Relaxed structures: P4/ncc Sr3SiO5(100) on P-3m1 BaMg2P2(10-11)

2 cells of Sr3SiO5(100) on 4 of BaMg2P2(10-11), with [001] along [01-1-1]; the film is strained by −0.1% and −1.0% in the plane and +0.6% along its normal. The learned potential PET-MAD placed the film on the substrate, for up to three pairs of terminations. DFT then relaxed up to 6 Å on each side of the interface, with the rest of the substrate held and the rest of the film rigid, and the same atoms of each slab alone.

The interface (28 Ba, 56 Mg, 120 O, 56 P, 24 Si and 72 Sr atoms), relaxed in r2SCAN+rVV10:
356
Lattice="-6.525 8.4632 0 -10.8751 -8.4632 0 0 0 56" pbc="T T F"
Mg -10.875 -5.278 6.524
Mg -13.05 3.185 6.524
Mg -8.7 3.185 6.524
Mg -4.349 3.185 6.524
P -13.048 -4.054 6.918
P -8.698 -4.054 6.918
P -10.873 4.409 6.918
P -6.523 4.409 6.918
Ba -15.222 -1.567 7.027
Ba -10.873 -1.567 7.027
Ba -6.522 -1.567 7.027
Ba -2.172 -1.567 7.027
P -10.875 -7.644 7.367
P -13.05 0.82 7.367
P -8.7 0.82 7.367
P -4.35 0.82 7.367
Mg -8.699 -6.472 8.191
Mg -10.874 1.991 8.191
Mg -6.524 1.991 8.191
Mg -2.174 1.991 8.191
Mg -13.05 -3.612 9.505
Mg -8.7 -3.612 9.505
Mg -10.875 4.851 9.505
Mg -6.525 4.851 9.505
P -15.226 -2.364 10.259
P -10.876 -2.364 10.259
P -6.526 -2.364 10.259
P -8.701 6.1 10.259
Ba -10.875 -8.392 10.511
Ba -13.05 0.071 10.511
Ba -8.7 0.071 10.511
Ba -4.35 0.071 10.511
P -8.701 -5.937 10.724
P -10.876 2.526 10.724
P -6.526 2.526 10.724
P -2.176 2.526 10.724
Mg -10.875 -4.705 11.469
Mg -6.525 -4.705 11.469
Mg -8.7 3.758 11.469
Mg -4.35 3.758 11.469
Mg -15.225 -1.924 12.891
Mg -10.875 -1.924 12.891
Mg -6.525 -1.924 12.891
Mg -8.7 6.539 12.891
P -13.05 -0.686 13.678
P -8.7 -0.686 13.678
P -4.35 -0.686 13.678
P -6.525 7.778 13.678
Ba -8.7 -6.708 13.866
Ba -10.875 1.756 13.866
Ba -6.525 1.755 13.866
Ba -2.175 1.755 13.866
P -10.875 -4.267 14.055
P -6.525 -4.267 14.055
P -8.7 4.196 14.055
P -4.35 4.196 14.055
Mg -13.05 -3.028 14.842
Mg -8.7 -3.028 14.842
Mg -4.35 -3.028 14.842
Mg -6.525 5.435 14.842
Mg -13.05 -0.247 16.264
Mg -8.7 -0.247 16.264
Mg -4.35 -0.247 16.264
Mg -6.525 8.216 16.264
P -15.225 0.991 17.051
P -10.875 0.991 17.051
P -6.525 0.991 17.051
P -2.175 0.991 17.051
Ba -10.875 -5.031 17.24
Ba -6.525 -5.031 17.24
Ba -8.7 3.432 17.24
Ba -4.35 3.432 17.24
P -13.05 -2.59 17.429
P -8.7 -2.59 17.429
P -4.35 -2.59 17.429
P -6.525 5.873 17.429
Mg -15.225 -1.351 18.215
Mg -10.875 -1.351 18.215
Mg -6.525 -1.351 18.215
Mg -2.175 -1.351 18.215
Mg -15.225 1.43 19.638
Mg -10.875 1.43 19.638
Mg -6.525 1.43 19.638
Mg -2.175 1.43 19.638
P -10.875 -5.795 20.424
P -13.05 2.668 20.424
P -8.7 2.668 20.424
P -4.35 2.668 20.424
Ba -13.05 -3.354 20.613
Ba -8.7 -3.354 20.613
Ba -4.35 -3.354 20.613
Ba -6.525 5.109 20.613
P -15.225 -0.913 20.802
P -10.875 -0.913 20.802
P -6.525 -0.913 20.802
P -2.175 -0.913 20.802
Mg -10.875 -8.138 21.589
Mg -13.05 0.326 21.589
Mg -8.7 0.326 21.589
Mg -4.35 0.326 21.589
Mg -10.875 -5.356 23.011
Mg -13.05 3.107 23.011
Mg -8.7 3.107 23.011
Mg -4.35 3.107 23.011
P -13.018 -4.093 23.752
P -8.735 -4.117 23.807
P -6.549 4.303 23.803
P -10.859 4.391 23.808
Ba -15.202 -1.663 23.998
Ba -6.549 -1.704 24.012
Ba -10.927 -1.605 24.049
Ba -8.65 6.771 23.994
P -4.348 0.733 24.146
P -10.835 -7.719 24.173
P -13.075 0.766 24.162
P -8.7 0.76 24.17
Mg -2.137 1.981 24.805
Mg -10.938 1.983 24.901
Mg -8.651 -6.485 25.043
Mg -6.514 1.966 24.975
Mg -8.912 -3.72 26.323
Mg -12.907 -3.715 26.35
Mg -6.646 4.683 26.382
Mg -10.684 4.759 26.438
P -15.298 -2.614 26.981
P -6.685 -2.412 27.2
Ba -4.135 0.084 27.204
Ba -8.777 0.193 27.321
P -2.122 2.356 27.256
P -10.889 2.43 27.36
Ba -10.882 -8.381 27.451
P -10.897 -2.37 27.503
P -8.64 5.979 27.475
P -8.727 -5.931 27.699
P -6.455 2.343 27.66
Mg -4.192 3.471 27.944
Mg -6.486 -4.816 28.023
Ba -13.537 -0.429 28.276
Mg -8.568 3.746 29.043
Mg -8.902 -2.925 29.082
Sr -11.27 -5.058 29.352
Sr -5.714 5.757 29.675
Sr -6.043 -1.054 29.791
O -4.046 3.636 29.902
O -6.391 -4.593 30.041
O -8.599 -1.13 29.996
O -15.881 -0.211 29.971
Sr -11.111 1.7 30.047
O -1.172 -0.072 30.088
O -8.474 1.584 30.234
O -13.602 -2.49 30.263
O -10.232 4.214 30.29
O -9.63 -3.783 30.738
Sr -8.152 -6.234 30.838
Sr -2.608 -1.925 30.804
O -7.445 4.478 30.757
Si -14.048 -3.903 30.92
Si -17.188 0.119 30.897
O -4.403 0.208 30.864
O -12.889 0.427 30.88
Sr -5.93 2.32 30.874
Sr -11.32 -1.838 31.001
Si -8.595 0.16 31.013
Si -11.691 4.343 31.006
O -10.584 -6.809 31.461
O -12.723 -4.643 31.527
O -5.4 -2.613 31.556
O -9.988 0.239 31.838
O -7.322 -0.117 31.985
Sr -2.49 1.405 31.958
O -4.253 4.89 32.096
O -6.268 7.467 32.103
Sr -14.572 -1.101 32.161
O -11.636 3.229 32.205
Sr -7.894 -2.765 32.259
Sr -9.089 3.096 32.293
Sr -10.711 -4.908 33.014
Sr -5.177 -0.623 33.125
Sr -6.375 5.247 33.149
Sr -11.885 0.969 33.206
O -8.061 -4.946 33.292
O -12.427 -1.655 33.297
O -2.592 -0.712 33.291
O -6.968 2.653 33.301
O -9.8 -2.091 33.648
O -14.766 0.877 33.625
O -4.361 2.134 33.615
O -9.355 5.112 33.627
O -12.174 -6.359 34.316
Si -8.002 -6.162 34.378
Sr -13.972 -4.098 34.354
O -6.741 -2.151 34.396
Si -11.25 -1.956 34.387
Si -2.553 -1.925 34.376
Sr -17.189 0.102 34.412
Sr -8.49 0.101 34.411
O -9.977 2.055 34.442
Si -5.8 2.287 34.373
O -15.47 -2.093 34.496
Sr -11.75 4.347 34.464
O -11.501 -3.385 35.105
O -6.063 0.847 35.105
O -13.068 2.16 35.112
O -7.63 6.391 35.112
O -9.16 -5.83 35.471
O -3.722 -1.599 35.471
O -11.292 -0.718 35.457
O -5.855 3.513 35.457
Sr -8.617 -3.27 35.666
Sr -13.902 -0.611 35.668
Sr -3.179 0.961 35.666
Sr -8.465 3.62 35.668
Sr -11.332 -5.388 36.566
Sr -5.894 -1.156 36.566
Sr -11.179 1.502 36.566
Sr -5.742 5.734 36.566
O -8.507 -1.049 36.773
O -16.072 -0.174 36.765
O -3.069 3.182 36.773
O -10.635 4.057 36.765
O -6.726 -3.923 37.118
O -13.737 -2.614 37.126
O -1.288 0.308 37.118
O -8.3 1.618 37.126
Si -10.712 -8.287 37.85
Sr -8.031 -6.101 37.852
Si -13.976 -4.056 37.854
Si -5.275 -4.055 37.85
O -9.8 -3.84 37.853
Sr -11.298 -1.871 37.851
Sr -2.594 -1.87 37.852
Si -8.539 0.176 37.854
O -13.062 0.392 37.852
O -4.362 0.392 37.853
Sr -5.861 2.36 37.851
O -7.624 4.624 37.852
O -10.469 -6.846 38.578
O -5.032 -2.614 38.578
O -9.991 0.303 38.585
O -4.553 4.535 38.585
O -12.811 -4.402 38.94
O -7.373 -0.17 38.94
O -11.771 3.183 38.931
O -6.334 7.414 38.931
Sr -7.918 -2.728 39.139
Sr -14.595 -1.154 39.139
Sr -2.48 1.503 39.139
Sr -9.158 3.077 39.139
Sr -10.64 -4.842 40.036
Sr -5.202 -0.611 40.036
Sr -11.878 0.962 40.039
Sr -6.441 5.193 40.039
O -8.03 -4.948 40.248
O -12.421 -1.596 40.232
O -2.593 -0.716 40.248
O -6.984 2.635 40.232
O -9.806 -2.075 40.594
O -14.761 0.848 40.599
O -4.369 2.157 40.594
O -9.324 5.08 40.599
O -12.172 -6.389 41.323
Si -7.995 -6.174 41.327
Sr -13.938 -4.129 41.324
O -15.435 -2.159 41.325
O -6.735 -2.158 41.323
Si -11.259 -1.944 41.322
Si -2.558 -1.942 41.327
Sr -17.198 0.105 41.324
Sr -8.5 0.102 41.324
O -9.998 2.073 41.325
Si -5.822 2.288 41.322
Sr -11.761 4.337 41.324
O -11.501 -3.385 42.05
O -6.063 0.847 42.05
O -13.068 2.16 42.057
O -7.63 6.391 42.057
O -9.16 -5.83 42.416
O -3.722 -1.599 42.416
O -11.292 -0.718 42.402
O -5.855 3.513 42.402
Sr -8.617 -3.27 42.611
Sr -13.902 -0.611 42.612
Sr -3.179 0.961 42.611
Sr -8.465 3.62 42.612
Sr -11.332 -5.388 43.51
Sr -5.894 -1.156 43.51
Sr -11.179 1.502 43.51
Sr -5.742 5.734 43.51
O -8.507 -1.049 43.718
O -16.072 -0.174 43.709
O -3.069 3.182 43.718
O -10.635 4.057 43.709
O -6.726 -3.923 44.062
O -13.737 -2.614 44.071
O -1.288 0.308 44.062
O -8.3 1.618 44.071
Sr -8.031 -6.112 44.724
O -9.841 -3.835 44.738
Sr -11.297 -1.88 44.722
Sr -2.594 -1.881 44.724
O -13.052 0.436 44.736
O -4.403 0.397 44.738
Sr -5.859 2.352 44.722
O -7.615 4.667 44.736
Si -10.71 -8.309 44.802
Si -13.959 -4.064 44.806
Si -5.272 -4.077 44.802
Si -8.521 0.168 44.806
O -10.422 -6.912 45.601
O -4.984 -2.68 45.601
O -9.944 0.244 45.604
O -4.507 4.476 45.604
O -12.798 -4.443 45.877
O -7.361 -0.212 45.877
O -11.73 3.167 45.875
O -6.293 7.398 45.875
Sr -8.028 -2.81 46.047
Sr -14.489 -1.062 46.049
Sr -2.59 1.421 46.047
Sr -9.051 3.17 46.049
O -8.15 -5.101 46.958
O -12.254 -1.516 46.956
O -2.713 -0.869 46.958
O -6.816 2.716 46.956
Sr -10.727 -4.921 47.092
Sr -5.29 -0.69 47.092
Sr -11.775 1.038 47.101
Sr -6.338 5.27 47.101
O -9.896 -2.6 47.781
O -14.225 0.81 47.803
O -4.459 1.631 47.781
O -8.787 5.041 47.803
Sr -10.517 -8.186 48.139
Sr -14.112 -4.224 48.142
Sr -5.079 -3.954 48.139
Sr -8.675 0.007 48.142
Si -7.956 -6.102 48.243
O -6.979 -2.289 48.227
O -15.253 -1.96 48.227
Si -11.328 -1.96 48.232
Si -2.519 -1.87 48.243
O -1.542 1.943 48.227
O -9.816 2.272 48.227
Si -5.89 2.272 48.232
O -9.373 -6.005 49.041
O -3.935 -1.773 49.041
O -11.061 -0.567 49.035
O -5.623 3.665 49.035
O -12.233 -2.989 49.114
O -6.796 1.243 49.114
O -13.259 2.988 49.118
O -7.821 7.22 49.118
Sr -8.398 -3.554 49.488
Sr -13.678 -0.901 49.489
Sr -2.96 0.678 49.488
Sr -8.241 3.331 49.489

The strained slab of P4/ncc Sr3SiO5(100) alone (120 O, 24 Si and 72 Sr atoms), relaxed in r2SCAN+rVV10:
216
Lattice="-6.525 8.4632 0 -10.8751 -8.4632 0 0 0 33.6" pbc="T T F"
Sr -11.552 -5.107 6.927
Sr -6.115 -0.876 6.927
Sr -11.402 1.774 6.927
Sr -5.964 6.006 6.927
O -6.535 -4.763 7.248
O -1.097 -0.531 7.248
O -13.002 -3.023 7.252
O -8.743 -1.211 7.338
O -15.86 0.002 7.333
O -7.564 1.208 7.252
O -3.305 3.021 7.338
O -10.422 4.233 7.333
Si -10.752 -8.368 8.131
Si -5.314 -4.137 8.131
Si -13.908 -4.05 8.139
Si -8.47 0.182 8.139
O -9.981 -4.04 8.179
O -4.543 0.192 8.179
O -12.83 0.516 8.177
O -7.393 4.747 8.177
Sr -8.187 -6.284 8.262
Sr -2.749 -2.053 8.262
Sr -11.121 -1.793 8.261
Sr -5.683 2.438 8.261
O -11.01 -6.821 8.591
O -5.573 -2.589 8.591
O -9.895 0.826 8.609
O -4.458 5.058 8.609
Sr -8.019 -2.812 9.291
Sr -14.507 -1.084 9.293
Sr -2.582 1.419 9.291
Sr -9.07 3.147 9.293
O -12.974 -4.49 9.412
O -7.537 -0.258 9.412
O -11.653 3.318 9.411
O -6.216 7.55 9.411
Sr -10.749 -4.945 10.347
Sr -5.311 -0.713 10.347
Sr -11.769 1.037 10.347
Sr -6.331 5.269 10.347
O -8.066 -4.937 10.522
O -12.443 -1.57 10.513
O -2.628 -0.705 10.522
O -7.005 2.662 10.513
O -9.856 -2.013 10.785
O -14.818 0.908 10.787
O -4.418 2.219 10.785
O -9.38 5.14 10.787
O -12.189 -6.439 11.644
Si -8.001 -6.161 11.59
O -15.401 -2.166 11.645
O -6.752 -2.207 11.644
Si -11.279 -1.942 11.585
Si -2.564 -1.929 11.59
O -9.963 2.066 11.645
Si -5.842 2.29 11.585
Sr -13.931 -4.128 11.662
Sr -17.201 0.097 11.662
Sr -8.494 0.104 11.662
Sr -11.764 4.329 11.662
O -11.504 -3.391 12.319
O -6.066 0.84 12.319
O -13.071 2.153 12.325
O -7.633 6.385 12.325
O -9.163 -5.836 12.684
O -3.725 -1.605 12.684
O -11.295 -0.724 12.67
O -5.858 3.507 12.67
Sr -8.62 -3.277 12.879
Sr -13.905 -0.617 12.881
Sr -3.182 0.955 12.879
Sr -8.468 3.614 12.881
Sr -11.335 -5.394 13.779
Sr -5.897 -1.163 13.779
Sr -11.182 1.496 13.779
Sr -5.745 5.728 13.779
O -8.51 -1.055 13.987
O -16.075 -0.181 13.978
O -3.072 3.176 13.987
O -10.638 4.051 13.978
O -6.729 -3.929 14.331
O -13.74 -2.62 14.339
O -1.291 0.302 14.331
O -8.303 1.612 14.339
Si -10.715 -8.293 15.063
Sr -8.034 -6.107 15.066
Si -13.979 -4.062 15.067
Si -5.278 -4.061 15.063
O -9.803 -3.846 15.067
Sr -11.301 -1.877 15.064
Sr -2.597 -1.876 15.066
Si -8.542 0.17 15.067
O -13.065 0.386 15.065
O -4.365 0.386 15.067
Sr -5.864 2.354 15.064
O -7.627 4.618 15.065
O -10.472 -6.852 15.791
O -5.034 -2.62 15.791
O -9.994 0.297 15.798
O -4.556 4.529 15.798
O -11.774 3.176 16.144
O -6.337 7.408 16.144
O -12.814 -4.408 16.153
O -7.376 -0.177 16.153
Sr -7.921 -2.734 16.352
Sr -14.598 -1.161 16.352
Sr -2.483 1.497 16.352
Sr -9.161 3.071 16.352
Sr -10.643 -4.849 17.25
Sr -5.205 -0.617 17.25
Sr -11.881 0.955 17.252
Sr -6.444 5.187 17.252
O -12.425 -1.602 17.445
O -6.987 2.629 17.445
O -8.033 -4.954 17.461
O -2.596 -0.723 17.461
O -9.809 -2.081 17.807
O -14.764 0.842 17.812
O -4.372 2.151 17.807
O -9.327 5.073 17.812
O -12.175 -6.395 18.536
Si -7.998 -6.18 18.54
Sr -13.941 -4.135 18.537
O -15.438 -2.165 18.538
O -6.738 -2.164 18.536
Si -11.262 -1.95 18.535
Si -2.561 -1.948 18.54
Sr -17.201 0.099 18.537
Sr -8.503 0.096 18.537
O -10.001 2.067 18.538
Si -5.825 2.282 18.535
Sr -11.764 4.331 18.537
O -11.504 -3.391 19.263
O -6.066 0.84 19.263
O -13.071 2.153 19.27
O -7.633 6.385 19.27
O -9.163 -5.836 19.629
O -3.725 -1.605 19.629
O -11.295 -0.724 19.615
O -5.858 3.507 19.615
Sr -8.62 -3.277 19.824
Sr -13.905 -0.617 19.826
Sr -3.182 0.955 19.824
Sr -8.468 3.614 19.826
Sr -11.335 -5.394 20.723
Sr -5.897 -1.163 20.723
Sr -11.182 1.496 20.723
Sr -5.745 5.728 20.723
O -8.51 -1.055 20.931
O -16.075 -0.181 20.922
O -3.072 3.176 20.931
O -10.638 4.051 20.922
O -6.729 -3.929 21.275
O -13.74 -2.62 21.284
O -1.291 0.302 21.275
O -8.303 1.612 21.284
Sr -8.034 -6.119 21.937
Sr -11.3 -1.886 21.935
Sr -2.597 -1.887 21.937
O -13.055 0.43 21.949
Sr -5.862 2.345 21.935
O -7.618 4.661 21.949
Si -10.713 -8.315 22.015
Si -13.962 -4.07 22.019
Si -5.275 -4.083 22.015
O -9.844 -3.841 21.951
Si -8.524 0.162 22.019
O -4.406 0.391 21.951
O -10.425 -6.918 22.814
O -4.987 -2.686 22.814
O -9.947 0.238 22.817
O -4.51 4.47 22.817
O -12.801 -4.449 23.09
O -7.364 -0.218 23.09
O -11.733 3.161 23.088
O -6.296 7.392 23.088
Sr -8.031 -2.816 23.26
Sr -14.492 -1.068 23.262
Sr -2.593 1.415 23.26
Sr -9.054 3.164 23.262
O -8.153 -5.107 24.171
O -12.257 -1.522 24.17
O -2.716 -0.875 24.171
O -6.819 2.71 24.17
Sr -10.73 -4.927 24.305
Sr -5.293 -0.696 24.305
Sr -11.778 1.032 24.314
Sr -6.34 5.264 24.314
O -9.899 -2.606 24.994
O -14.228 0.804 25.016
O -4.462 1.625 24.994
O -8.79 5.035 25.016
Sr -14.115 -4.23 25.355
O -6.982 -2.295 25.44
O -15.256 -1.966 25.44
Si -11.331 -1.966 25.445
Sr -8.678 0.001 25.355
Sr -17.045 0.271 25.352
O -1.544 1.937 25.44
O -9.819 2.266 25.44
Si -5.893 2.266 25.445
Sr -11.607 4.503 25.352
Si -7.959 -6.108 25.456
Si -2.522 -1.876 25.456
O -11.064 -0.573 26.249
O -5.626 3.659 26.249
O -9.376 -6.011 26.254
O -12.236 -2.995 26.328
O -3.938 -1.779 26.254
O -6.799 1.236 26.328
O -13.262 2.982 26.331
O -7.824 7.214 26.331
Sr -8.401 -3.56 26.701
Sr -13.681 -0.907 26.703
Sr -2.963 0.672 26.701
Sr -8.244 3.325 26.703

The interface (28 Ba, 56 Mg, 120 O, 56 P, 24 Si and 72 Sr atoms), relaxed in r2SCAN+rVV10:
356
Lattice="-6.525 8.4632 0 -10.8751 -8.4632 0 0 0 57.6" pbc="T T F"
Mg -10.875 -5.278 6.907
Mg -13.05 3.185 6.907
Mg -8.7 3.185 6.907
Mg -4.349 3.185 6.907
P -13.048 -4.054 7.301
P -8.698 -4.054 7.301
P -10.873 4.409 7.301
P -6.523 4.409 7.301
Ba -15.222 -1.567 7.409
Ba -10.873 -1.567 7.409
Ba -6.522 -1.567 7.409
Ba -2.172 -1.567 7.409
P -10.875 -7.644 7.75
P -13.05 0.82 7.75
P -8.7 0.82 7.75
P -4.35 0.82 7.75
Mg -8.699 -6.472 8.574
Mg -10.874 1.991 8.574
Mg -6.524 1.991 8.574
Mg -2.174 1.991 8.574
Mg -13.05 -3.612 9.888
Mg -8.7 -3.612 9.888
Mg -10.875 4.851 9.888
Mg -6.525 4.851 9.888
P -15.226 -2.364 10.642
P -10.876 -2.364 10.642
P -6.526 -2.364 10.642
P -8.701 6.1 10.642
Ba -10.875 -8.392 10.893
Ba -13.05 0.071 10.893
Ba -8.7 0.071 10.893
Ba -4.35 0.071 10.893
P -8.701 -5.937 11.107
P -10.876 2.526 11.107
P -6.526 2.526 11.107
P -2.176 2.526 11.107
Mg -10.875 -4.705 11.851
Mg -6.525 -4.705 11.851
Mg -8.7 3.758 11.851
Mg -4.35 3.758 11.851
Mg -15.225 -1.924 13.273
Mg -10.875 -1.924 13.273
Mg -6.525 -1.924 13.273
Mg -8.7 6.539 13.273
P -13.05 -0.686 14.06
P -8.7 -0.686 14.06
P -4.35 -0.686 14.06
P -6.525 7.778 14.06
Ba -8.7 -6.708 14.249
Ba -10.875 1.756 14.249
Ba -6.525 1.755 14.249
Ba -2.175 1.755 14.249
P -10.875 -4.267 14.438
P -6.525 -4.267 14.438
P -8.7 4.196 14.438
P -4.35 4.196 14.438
Mg -13.05 -3.028 15.225
Mg -8.7 -3.028 15.225
Mg -4.35 -3.028 15.225
Mg -6.525 5.435 15.225
Mg -13.05 -0.247 16.647
Mg -8.7 -0.247 16.647
Mg -4.35 -0.247 16.647
Mg -6.525 8.216 16.647
P -15.225 0.991 17.433
P -10.875 0.991 17.433
P -6.525 0.991 17.433
P -2.175 0.991 17.433
Ba -10.875 -5.031 17.622
Ba -6.525 -5.031 17.622
Ba -8.7 3.432 17.622
Ba -4.35 3.432 17.622
P -13.05 -2.59 17.811
P -8.7 -2.59 17.811
P -4.35 -2.59 17.811
P -6.525 5.873 17.811
Mg -15.225 -1.351 18.598
Mg -10.875 -1.351 18.598
Mg -6.525 -1.351 18.598
Mg -2.175 -1.351 18.598
Mg -15.225 1.43 20.02
Mg -10.875 1.43 20.02
Mg -6.525 1.43 20.02
Mg -2.175 1.43 20.02
P -10.875 -5.795 20.807
P -13.05 2.668 20.807
P -8.7 2.668 20.807
P -4.35 2.668 20.807
Ba -13.05 -3.354 20.996
Ba -8.7 -3.354 20.996
Ba -4.35 -3.354 20.996
Ba -6.525 5.109 20.996
P -15.225 -0.913 21.185
P -10.875 -0.913 21.185
P -6.525 -0.913 21.185
P -2.175 -0.913 21.185
Mg -10.875 -8.138 21.971
Mg -13.05 0.326 21.971
Mg -8.7 0.326 21.971
Mg -4.35 0.326 21.971
Mg -10.875 -5.356 23.393
Mg -13.05 3.107 23.393
Mg -8.7 3.107 23.393
Mg -4.35 3.107 23.393
P -13.049 -4.092 24.113
P -8.712 -4.129 24.119
P -6.548 4.322 24.205
P -10.847 4.357 24.197
Ba -6.499 -1.661 24.346
Ba -15.228 -1.645 24.356
Ba -10.902 -1.599 24.418
Ba -8.693 6.768 24.403
P -13.063 0.757 24.536
P -10.849 -7.699 24.563
P -4.356 0.735 24.576
P -8.689 0.752 24.6
Mg -2.179 1.958 25.135
Mg -10.921 1.957 25.342
Mg -8.627 -6.497 25.362
Mg -6.515 1.977 25.394
Mg -8.573 -3.604 26.543
Mg -13.138 -3.549 26.62
Mg -10.658 4.737 26.816
Mg -6.72 4.689 26.798
P -15.375 -2.531 27.452
P -6.512 -2.414 27.493
P -10.906 -2.458 27.646
P -2.177 2.415 27.581
Ba -6.513 8.436 27.75
P -10.849 2.382 27.839
Mg -10.884 -4.914 27.867
Ba -4.394 -0.103 27.872
Ba -8.708 0.175 27.9
P -8.661 5.966 27.916
P -8.649 -5.949 27.991
P -6.475 2.413 28.058
Mg -6.357 -4.805 28.424
Mg -4.28 3.581 28.38
Ba -13.556 -0.504 28.946
Mg -8.658 3.63 29.62
Sr -8.651 -3.105 29.681
Sr -5.959 5.698 30.205
O -0.961 -0.235 30.267
Sr -2.106 1.913 30.338
O -6.535 -4.468 30.428
O -4.083 3.623 30.385
O -8.621 1.633 30.648
Sr -11.162 1.662 30.595
O -9.224 -0.998 30.742
O -13.782 -2.459 30.838
O -15.789 0.117 30.759
O -10.373 4.288 30.795
Sr -2.787 -1.842 31.223
Sr -5.981 2.047 31.24
O -3.876 0.432 31.259
O -7.487 4.277 31.274
Si -17.266 0.049 31.44
Sr -8.219 -6.175 31.475
Si -5.331 -4.068 31.484
Si -14.185 -3.884 31.484
O -12.752 0.204 31.463
O -9.548 -4.079 31.631
Sr -11.421 -2.035 31.639
Si -8.703 0.291 31.593
O -12.863 -4.648 32.057
O -11.112 -7.08 32.314
O -5.53 -2.677 32.284
O -7.298 0.006 32.334
O -6.421 7.2 32.404
O -11.88 3.156 32.566
Sr -14.691 -1.073 32.743
O -9.855 0.646 32.706
O -4.372 4.864 32.686
Sr -8.01 -2.586 32.881
Sr -9.27 3.183 32.852
Sr -2.689 1.593 33.135
Sr -10.818 -4.868 33.566
Sr -5.363 -0.614 33.602
Sr -6.563 5.201 33.683
Sr -12.019 1.055 33.79
O -14.7 1.147 33.894
O -4.896 1.949 33.876
O -9.226 5.394 33.873
O -10.183 -2.26 33.955
O -12.791 -1.833 34.176
O -7.876 -4.674 34.304
O -2.439 -0.444 34.328
O -7.472 2.472 34.318
Sr -10.847 -8.26 34.975
Si -8.155 -6.116 35.008
Sr -5.446 -3.981 34.974
Sr -14.21 -3.884 35.044
Si -11.38 -1.922 35.003
Si -2.713 -1.903 35.008
O -7.164 -1.691 34.994
Sr -8.728 0.3 35.016
Si -6.006 2.316 35.005
O -12.669 -5.867 35.061
O -15.887 -1.727 35.064
O -10.469 2.528 35.094
O -9.606 -6.019 35.736
O -4.169 -1.787 35.736
O -11.173 -0.474 35.729
O -5.735 3.758 35.729
O -11.382 -3.141 36.081
O -5.944 1.091 36.081
O -13.514 1.971 36.095
O -8.077 6.203 36.095
Sr -8.771 -3.248 36.292
Sr -14.057 -0.589 36.29
Sr -3.334 0.984 36.292
Sr -8.619 3.643 36.29
Sr -11.495 -5.361 37.19
Sr -6.057 -1.13 37.19
Sr -11.342 1.529 37.189
Sr -5.904 5.761 37.189
O -6.602 -3.685 37.389
O -14.167 -2.81 37.397
O -1.164 0.547 37.389
O -8.73 1.422 37.397
O -15.948 0.064 37.742
O -10.511 4.296 37.742
O -8.936 -1.245 37.75
O -3.499 2.987 37.75
Si -10.874 -8.267 38.474
Sr -8.118 -6.221 38.476
O -9.612 -4.251 38.476
Si -14.135 -4.035 38.478
Si -5.436 -4.035 38.474
Sr -11.376 -1.988 38.475
Sr -2.68 -1.989 38.476
O -12.874 -0.019 38.477
O -4.175 -0.02 38.476
Si -8.697 0.197 38.478
Sr -5.938 2.244 38.475
O -7.437 4.212 38.477
O -12.683 -4.162 39.209
O -7.245 0.069 39.209
O -12.205 2.987 39.202
O -6.767 7.218 39.202
O -10.902 -7.042 39.555
O -5.465 -2.81 39.555
O -9.863 0.543 39.564
O -4.425 4.775 39.564
Sr -8.079 -2.705 39.763
Sr -14.756 -1.131 39.763
Sr -2.641 1.527 39.763
Sr -9.319 3.101 39.763
Sr -10.796 -4.821 40.663
Sr -5.358 -0.589 40.663
Sr -12.034 0.983 40.66
Sr -6.596 5.215 40.66
O -10.252 -2.263 40.856
O -14.643 1.089 40.872
O -4.815 1.969 40.856
O -9.206 5.321 40.872
O -7.912 -4.707 41.223
O -12.868 -1.784 41.218
O -2.475 -0.475 41.223
O -7.43 2.447 41.218
Sr -10.913 -8.196 41.948
O -12.676 -5.932 41.949
Sr -14.174 -3.961 41.948
Sr -5.476 -3.964 41.948
Si -11.414 -1.915 41.946
O -15.939 -1.701 41.947
O -7.239 -1.7 41.949
Sr -8.736 0.27 41.948
Si -5.977 2.316 41.946
O -10.502 2.53 41.947
Si -8.154 -6.148 41.951
Si -2.716 -1.917 41.951
O -9.606 -6.019 42.681
O -4.169 -1.787 42.681
O -11.173 -0.474 42.674
O -5.735 3.758 42.674
O -11.382 -3.141 43.026
O -5.944 1.091 43.026
O -13.514 1.971 43.039
O -8.077 6.203 43.039
Sr -8.771 -3.248 43.236
Sr -14.057 -0.589 43.234
Sr -3.334 0.984 43.236
Sr -8.619 3.643 43.234
Sr -11.495 -5.361 44.134
Sr -6.057 -1.13 44.134
Sr -11.342 1.529 44.134
Sr -5.904 5.761 44.134
O -6.602 -3.685 44.333
O -14.167 -2.81 44.342
O -1.164 0.547 44.333
O -8.73 1.422 44.342
O -8.936 -1.245 44.695
O -15.948 0.064 44.686
O -3.499 2.987 44.695
O -10.511 4.296 44.686
Si -10.871 -8.244 45.417
O -9.633 -4.246 45.351
Si -14.146 -4.037 45.413
Si -5.434 -4.013 45.417
Sr -11.371 -1.95 45.399
O -12.857 0.01 45.378
O -4.196 -0.014 45.351
Si -8.708 0.194 45.413
Sr -5.934 2.281 45.399
O -7.419 4.241 45.378
Sr -8.091 -6.201 45.456
Sr -2.653 -1.97 45.456
O -12.726 -4.136 46.211
O -7.288 0.095 46.211
O -12.198 3.043 46.228
O -6.761 7.275 46.228
O -10.913 -7.011 46.479
O -5.475 -2.779 46.479
O -9.897 0.541 46.473
O -4.46 4.773 46.473
Sr -14.695 -1.121 46.622
Sr -9.257 3.111 46.622
Sr -8.13 -2.721 46.792
Sr -2.693 1.511 46.792
Sr -10.731 -4.794 47.526
Sr -5.293 -0.563 47.526
O -10.337 -2.32 47.691
Sr -11.965 0.98 47.718
O -4.9 1.911 47.691
Sr -6.528 5.212 47.718
O -14.586 1.01 47.763
O -9.149 5.241 47.763
O -8.217 -4.821 47.989
O -2.779 -0.59 47.989
O -12.835 -1.565 48.162
O -7.398 2.666 48.162
Sr -5.601 -4.218 48.684
Sr -14.165 -3.947 48.722
Sr -0.163 0.013 48.684
Sr -8.727 0.285 48.722
Si -8.197 -6.203 48.827
Si -2.759 -1.971 48.827
O -12.589 -5.969 48.943
Si -11.383 -1.922 48.875
O -7.151 -1.737 48.943
O -15.699 -1.598 48.867
Si -5.945 2.309 48.875
O -10.261 2.634 48.867
O -10.931 -0.554 49.605
O -5.494 3.678 49.605
O -9.595 -6.464 49.668
O -4.157 -2.232 49.668
O -13.378 2.133 49.721
O -7.94 6.364 49.721
O -11.718 -3.228 49.814
O -6.28 1.003 49.814
Sr -14.031 -0.405 49.938
Sr -8.594 3.826 49.938
Sr -11.416 -5.336 50.705
Sr -5.978 -1.105 50.705
